Relaxed structures: P-3m1 Nd2O2S(0001) on F-43m GaAs(111)A

4 cells of Nd2O2S(0001) on 4 of GaAs(111)A, with [2-1-10] along [10-1]; the film is strained by +0.9% and +0.9% in the plane and −0.8% along its normal. The learned potential PET-MAD placed the film on the substrate, for up to three pairs of terminations. DFT then relaxed up to 6 Å on each side of the interface, with the rest of the substrate held and the rest of the film rigid, and the same atoms of each slab alone.

The interface (28 As, 28 Ga, 24 Nd, 24 O and 12 S atoms), relaxed in r2SCAN+rVV10:
116
Lattice="7.9899 0 0 3.9949 6.9194 0 0 0 56" pbc="T T F"
Ga 7.99 0.002 6.875
As 4 2.304 7.742
As 7.991 2.205 8.165
As 5.91 5.815 8.157
As 10.081 5.816 8.162
Ga 3.998 0.146 8.824
Ga 2.131 3.383 8.818
Ga 5.864 3.388 8.823
Ga 0.01 0 9.385
As 9.984 3.462 11.347
As 5.997 3.462 11.351
As 7.992 6.913 11.351
As 0.001 0.001 11.686
Ga 1.998 1.153 12.24
Ga 5.992 1.153 12.24
Ga 3.995 4.613 12.24
Ga 7.99 4.613 12.24
As 1.998 1.153 14.686
As 5.992 1.153 14.686
As 3.995 4.613 14.686
As 7.99 4.613 14.686
Ga 3.995 2.307 15.501
Ga 7.99 2.307 15.501
Ga 5.992 5.766 15.501
Ga 9.987 5.766 15.501
As 3.995 2.307 17.948
As 7.99 2.307 17.948
As 5.992 5.766 17.948
As 9.987 5.766 17.948
Ga 0 0 18.763
Ga 3.995 0 18.763
Ga 1.998 3.46 18.763
Ga 5.992 3.46 18.763
As 0 0 21.21
As 3.995 0 21.21
As 1.998 3.46 21.21
As 5.992 3.46 21.21
Ga 1.998 1.153 22.025
Ga 5.992 1.153 22.025
Ga 3.995 4.613 22.025
Ga 7.99 4.613 22.025
As 1.987 1.146 24.467
As 6.01 1.15 24.466
As 4.002 4.628 24.466
As 8.002 4.619 24.49
Ga 3.998 2.307 25.206
Ga 7.994 2.314 25.315
Ga 6.002 5.764 25.315
Ga 9.999 5.772 25.323
As 3.992 2.303 27.663
As 7.987 2.062 27.755
As 5.781 5.883 27.755
As 10.255 5.919 27.763
Ga 6.106 3.523 28.213
Ga 9.876 3.543 28.21
Ga 8.008 6.779 28.21
O 4.009 0.014 30.211
O 2.019 3.461 30.211
O 5.991 3.456 30.212
O 0.016 0.007 30.553
Nd 4.004 2.309 30.8
Nd 8.001 2.255 30.82
Nd 5.956 5.798 30.82
Nd 10.052 5.801 30.823
S 2.046 1.179 32.723
S 5.967 1.179 32.723
S 4.007 4.574 32.723
S 8.002 4.617 32.703
Nd 0.011 0.003 34.609
Nd 4.006 0.003 34.612
Nd 2.008 3.463 34.612
Nd 6.003 3.463 34.612
O 4.006 2.31 35.22
O 8.001 2.31 35.22
O 6.004 5.77 35.22
O 9.999 5.77 35.22
O 0.011 0.004 36.973
O 4.006 0.004 36.973
O 2.009 3.463 36.973
O 6.004 3.463 36.973
Nd 4.006 2.31 37.578
Nd 8.001 2.31 37.578
Nd 6.004 5.77 37.578
Nd 9.999 5.77 37.578
S 2.009 1.157 39.473
S 6.004 1.157 39.473
S 4.006 4.617 39.473
S 8.001 4.617 39.473
Nd 0.011 0.004 41.368
Nd 4.006 0.004 41.368
Nd 2.009 3.463 41.368
Nd 6.004 3.463 41.368
O 4.006 2.31 41.973
O 8.001 2.31 41.973
O 6.004 5.77 41.973
O 9.999 5.77 41.973
O 0.011 0.004 43.726
O 4.006 0.004 43.726
O 2.009 3.463 43.726
O 6.004 3.463 43.726
Nd 3.999 2.314 44.387
Nd 7.994 2.314 44.387
Nd 5.997 5.773 44.387
Nd 9.992 5.773 44.387
S 2.005 1.156 46.354
S 6 1.156 46.354
S 4.002 4.616 46.354
S 7.997 4.616 46.354
Nd 0.005 0.007 48.337
Nd 4.001 0.007 48.337
Nd 2.003 3.467 48.337
Nd 5.998 3.467 48.337
O 4.001 2.314 48.922
O 7.996 2.314 48.922
O 5.999 5.773 48.922
O 9.994 5.773 48.922

The strained slab of P-3m1 Nd2O2S(0001) alone (24 Nd, 24 O and 12 S atoms), relaxed in r2SCAN+rVV10:
60
Lattice="7.9899 0 0 3.9949 6.9194 0 0 0 32" pbc="T T F"
O 2.005 3.457 6.751
O 6.001 3.457 6.751
O 4.003 6.917 6.751
O 7.998 6.917 6.751
Nd 4.004 2.304 7.331
Nd 7.999 2.305 7.331
Nd 6.001 5.764 7.331
Nd 9.996 5.764 7.331
S 2.006 1.151 9.24
S 6.001 1.151 9.24
S 4.003 4.61 9.241
S 7.998 4.61 9.24
Nd 2.005 3.456 11.139
Nd 6 3.456 11.139
Nd 4.003 6.916 11.139
Nd 7.998 6.916 11.139
O 4.004 2.304 11.747
O 7.999 2.304 11.747
O 6.001 5.764 11.747
O 9.996 5.764 11.747
O 2.006 3.457 13.501
O 6.001 3.457 13.501
O 4.004 6.917 13.501
O 7.999 6.917 13.501
Nd 4.004 2.304 14.105
Nd 7.999 2.304 14.105
Nd 6.001 5.764 14.105
Nd 9.996 5.764 14.105
S 2.006 1.151 16
S 6.001 1.151 16
S 4.004 4.611 16
S 7.999 4.611 16
Nd 2.006 3.457 17.895
Nd 6.001 3.457 17.895
Nd 4.004 6.917 17.895
Nd 7.999 6.917 17.895
O 4.004 2.304 18.5
O 7.999 2.304 18.5
O 6.001 5.764 18.5
O 9.996 5.764 18.5
O 2.006 3.457 20.253
O 6.001 3.457 20.253
O 4.004 6.917 20.253
O 7.999 6.917 20.253
Nd 3.997 2.307 20.915
Nd 7.992 2.307 20.915
Nd 5.994 5.767 20.915
Nd 9.989 5.767 20.915
S 2.002 1.15 22.881
S 5.997 1.15 22.881
S 3.999 4.609 22.881
S 7.995 4.609 22.881
Nd 0.003 0.001 24.865
Nd 3.998 0.001 24.865
Nd 2 3.461 24.865
Nd 5.995 3.461 24.865
O 3.999 2.307 25.449
O 7.994 2.307 25.449
O 5.996 5.767 25.449
O 9.991 5.767 25.449

The interface (28 As, 28 Ga, 24 Nd, 24 O and 12 S atoms), relaxed in r2SCAN+rVV10:
116
Lattice="7.9899 0 0 3.9949 6.9194 0 0 0 56" pbc="T T F"
As 4.051 2.331 6.559
As 7.944 2.33 6.56
As 5.997 5.704 6.556
Ga 5.997 3.459 7.636
Ga 0.418 0.232 7.657
Ga 3.59 0.231 7.654
Ga 2.004 2.982 7.654
As 5.994 3.458 10.089
As 9.989 3.481 10.064
As 8.008 6.909 10.067
As 11.969 6.908 10.067
Ga 1.998 1.155 10.891
Ga 5.993 1.17 10.887
Ga 4.011 4.605 10.888
Ga 7.975 4.605 10.887
As 1.998 1.153 13.345
As 5.992 1.153 13.345
As 3.995 4.613 13.345
As 7.99 4.613 13.345
Ga 3.995 2.307 14.161
Ga 7.99 2.307 14.161
Ga 5.992 5.766 14.161
Ga 9.987 5.766 14.161
As 3.995 2.307 16.607
As 7.99 2.307 16.607
As 5.992 5.766 16.607
As 9.987 5.766 16.607
Ga 0 0 17.422
Ga 3.995 0 17.422
Ga 1.998 3.46 17.422
Ga 5.992 3.46 17.422
As 0 0 19.869
As 3.995 0 19.869
As 1.998 3.46 19.869
As 5.992 3.46 19.869
Ga 1.998 1.153 20.684
Ga 5.992 1.153 20.684
Ga 3.995 4.613 20.684
Ga 7.99 4.613 20.684
As 1.998 1.153 23.131
As 5.992 1.153 23.131
As 3.995 4.613 23.131
As 7.99 4.613 23.131
Ga 7.981 2.312 23.848
Ga 4 2.311 23.956
Ga 5.991 5.76 23.966
Ga 10.006 5.755 24.053
As 7.715 2.473 26.212
As 4.09 2.352 26.416
As 5.972 5.685 26.433
As 10.126 5.687 26.65
Ga 8.029 6.892 26.709
Ga 0.193 0.263 27.105
Ga 1.892 3.154 27.087
Ga 5.966 3.489 27.84
As 8.854 1.81 29.007
O 1.929 1.185 30.441
O 3.775 4.74 30.595
O 5.761 1.17 30.655
O 7.861 4.802 30.659
Nd 5.865 3.534 31.032
Nd 7.728 0.05 31.198
Nd 9.814 3.661 31.2
Nd 3.864 0.075 31.252
S 7.825 2.399 33.041
S 3.81 2.423 33.068
S 5.798 5.864 33.069
S 9.825 5.859 33.114
Nd 1.821 1.252 34.963
Nd 5.816 1.26 34.974
Nd 3.826 4.707 34.975
Nd 7.806 4.707 34.974
O 3.819 0.099 35.576
O 7.814 0.099 35.576
O 5.817 3.559 35.576
O 9.812 3.559 35.576
O 1.822 1.252 37.329
O 5.817 1.252 37.329
O 3.819 4.712 37.329
O 7.814 4.712 37.329
Nd 3.819 0.099 37.934
Nd 7.814 0.099 37.934
Nd 5.817 3.559 37.934
Nd 9.812 3.559 37.934
S 3.819 2.406 39.829
S 7.814 2.406 39.829
S 5.817 5.865 39.829
S 9.812 5.865 39.829
Nd 1.822 1.252 41.724
Nd 5.817 1.252 41.724
Nd 3.819 4.712 41.724
Nd 7.814 4.712 41.724
O 3.819 0.099 42.329
O 7.814 0.099 42.329
O 5.817 3.559 42.329
O 9.812 3.559 42.329
O 1.822 1.252 44.082
O 5.817 1.252 44.082
O 3.819 4.712 44.082
O 7.814 4.712 44.082
Nd 3.812 0.103 44.743
Nd 7.807 0.103 44.743
Nd 5.809 3.562 44.743
Nd 9.804 3.562 44.743
S 3.815 2.405 46.71
S 7.81 2.405 46.71
S 5.812 5.864 46.71
S 9.807 5.864 46.71
Nd 1.816 1.256 48.693
Nd 5.811 1.256 48.693
Nd 3.813 4.716 48.693
Nd 7.808 4.716 48.693
O 3.814 0.103 49.278
O 7.809 0.103 49.278
O 5.812 3.562 49.278
O 9.807 3.562 49.278
